Relaxed structures: I4/mmm Pt2Si(100) on Fm-3m Ir(100)

2 cells of Pt2Si(100) on 6 of Ir(100), with [010] along [001]; the film is strained by −2.7% and −3.5% in the plane and +4.0% along its normal. The learned potential PET-MAD placed the film on the substrate, for up to three pairs of terminations. DFT then relaxed up to 6 Å on each side of the interface, with the rest of the substrate held and the rest of the film rigid, and the same atoms of each slab alone.

The interface (42 Ir, 24 Pt and 12 Si atoms), relaxed in r2SCAN+rVV10:
78
Lattice="2.71 2.71 0 -8.1302 8.1302 0 0 0 38.4" pbc="T T F"
Ir -2.705 2.704 7.235
Ir 0.005 2.704 7.235
Ir -5.415 5.414 7.235
Ir -2.705 5.414 7.235
Ir -8.125 8.124 7.235
Ir -5.415 8.124 7.235
Ir -1.352 4.062 9.06
Ir 1.358 4.062 9.06
Ir -4.062 6.772 9.06
Ir -1.352 6.772 9.06
Ir -6.772 9.482 9.06
Ir -4.062 9.482 9.06
Ir -2.709 2.709 10.988
Ir 0.001 2.709 10.988
Ir -5.419 5.419 10.988
Ir -2.709 5.419 10.988
Ir -8.129 8.129 10.988
Ir -5.419 8.129 10.988
Ir -1.355 1.355 12.919
Ir 1.355 1.355 12.919
Ir -4.065 4.065 12.919
Ir -1.355 4.065 12.919
Ir -6.775 6.775 12.919
Ir -4.065 6.775 12.919
Ir 0.008 0.008 14.833
Ir 0.013 2.717 14.833
Ir -2.718 5.412 14.833
Ir -0.012 5.413 14.833
Ir -5.413 8.142 14.833
Ir -2.717 8.118 14.833
Ir -1.337 1.361 16.774
Ir 1.373 1.373 16.757
Ir -1.372 4.059 16.774
Ir -6.769 6.792 16.774
Ir -4.071 6.757 16.774
Ir -1.372 6.757 16.757
Ir -0.001 2.75 18.599
Ir 0.003 5.381 18.601
Ir -5.381 8.127 18.6
Ir -2.75 8.131 18.6
Ir 2.689 2.689 18.684
Ir -2.689 5.441 18.683
Si 1.94 1.952 20.79
Si -1.948 6.195 20.787
Pt -0.412 1.671 20.94
Pt -2.307 3.763 20.94
Pt -4.377 5.838 20.939
Pt -6.469 7.732 20.941
Si -1.359 2.718 22.939
Si -5.423 6.784 22.939
Pt 1.012 3.016 22.981
Pt -1.021 5.13 22.981
Pt -3.011 7.122 22.98
Pt -5.125 9.155 22.982
Pt -0.37 1.706 25.02
Si 2.015 2.027 25.008
Pt -2.348 3.731 25.02
Pt -4.411 5.795 25.019
Si -2.022 6.12 25.008
Pt -6.436 7.772 25.02
Si -1.358 2.719 27.085
Pt 1.033 3.037 27.063
Pt -1.04 5.11 27.063
Si -5.423 6.784 27.085
Pt -3.033 7.102 27.063
Pt -5.105 9.175 27.063
Pt -0.355 1.712 29.086
Pt -2.365 3.722 29.085
Pt -4.42 5.777 29.086
Pt -6.43 7.787 29.085
Si 2.029 2.039 29.209
Si -2.036 6.104 29.209
Pt 1 3.065 31.138
Pt -0.997 5.066 31.131
Pt -3.065 7.13 31.138
Pt -5.062 9.131 31.131
Si -1.355 2.714 31.21
Si -5.42 6.779 31.21

The strained slab of I4/mmm Pt2Si(100) alone (24 Pt and 12 Si atoms), relaxed in r2SCAN+rVV10:
36
Lattice="2.71 2.71 0 -8.1302 8.1302 0 0 0 24" pbc="T T F"
Si 2.031 2.045 6.784
Si -2.035 6.11 6.784
Pt -0.301 1.667 6.931
Pt -2.413 3.778 6.93
Pt -4.366 5.732 6.931
Pt -6.478 7.843 6.93
Si -1.357 2.723 8.851
Pt 1.024 3.051 8.942
Pt -1.029 5.105 8.942
Si -5.423 6.788 8.851
Pt -3.041 7.116 8.942
Pt -5.094 9.17 8.942
Pt -0.362 1.727 10.969
Si 2.03 2.046 10.952
Pt -2.354 3.719 10.969
Pt -4.427 5.792 10.969
Si -2.035 6.111 10.952
Pt -6.419 7.784 10.969
Si -1.357 2.724 13.034
Pt 1.033 3.042 13.011
Pt -1.04 5.115 13.011
Si -5.423 6.789 13.034
Pt -3.032 7.107 13.011
Pt -5.105 9.18 13.011
Pt -0.354 1.717 15.034
Pt -2.364 3.727 15.033
Pt -4.419 5.782 15.034
Pt -6.429 7.792 15.033
Si 2.03 2.044 15.157
Si -2.035 6.109 15.157
Pt 1.001 3.07 17.086
Pt -0.997 5.071 17.079
Pt -3.064 7.135 17.086
Pt -5.062 9.136 17.079
Si -1.354 2.719 17.158
Si -5.419 6.784 17.158
